Relaxed point defects in NiGe (Pnma)

Each is one defect in a periodic cell, named by the atoms that it adds and removes. Nearby atoms may have rearranged, and its site needn't be the most stable one. Unless it was free, the lattice is the bulk crystal's, which may come from another functional.

One interstitial C atom (CGe24Ni24), relaxed in PBEsol with the lattice free:
49
Lattice="5.2916 3.5194 -5.7881 5.2835 6.9468 5.7245 21.1509 13.8846 11.4444" pbc="T T T"
Ge 6.321 4.357 -2.406
Ni 7.954 6.056 -1.794
Ge 8.918 7.865 -0.579
Ge 7.034 6.016 0.518
Ge 12.215 9.624 0.451
Ni 10.625 7.867 1
Ni 15.917 11.335 1.027
Ni 5.346 4.347 1.089
Ni 7.97 7.881 1.713
Ni 13.282 11.328 1.701
Ge 9.586 9.592 2.296
Ge 14.885 13.064 2.289
Ge 11.628 7.906 3.258
Ge 16.844 11.296 3.32
Ge 6.299 4.323 3.377
Ni 7.88 6.139 3.904
Ni 13.226 9.588 3.901
Ni 18.447 12.976 3.894
Ni 5.246 6.067 4.638
Ni 10.562 9.568 4.599
Ni 15.834 13.058 4.598
C 21.161 14.921 4.987
Ge 19.257 14.798 5.123
Ge 8.933 7.862 5.191
Ge 14.273 11.277 5.205
Ge 12.24 9.54 6.219
Ge 17.496 13.007 6.223
Ge 22.73 16.511 6.152
Ni 26.484 18.279 6.738
Ni 21.242 14.609 6.844
Ni 15.913 11.261 6.863
Ni 18.591 14.802 7.414
Ni 23.832 18.248 7.432
Ni 13.304 11.232 7.531
Ge 14.847 13.087 7.993
Ge 20.188 16.509 7.998
Ge 25.447 19.959 8.037
Ge 16.949 11.262 9.082
Ge 22.158 14.76 9.083
Ni 23.764 16.531 9.624
Ni 18.483 13.053 9.67
Ni 15.843 13.227 10.199
Ni 21.124 16.495 10.328
Ni 26.453 19.947 10.334
Ge 19.513 14.774 10.918
Ge 24.824 18.235 10.904
Ge 22.81 16.482 11.928
Ni 23.855 18.209 13.187
Ge 25.435 19.932 13.824
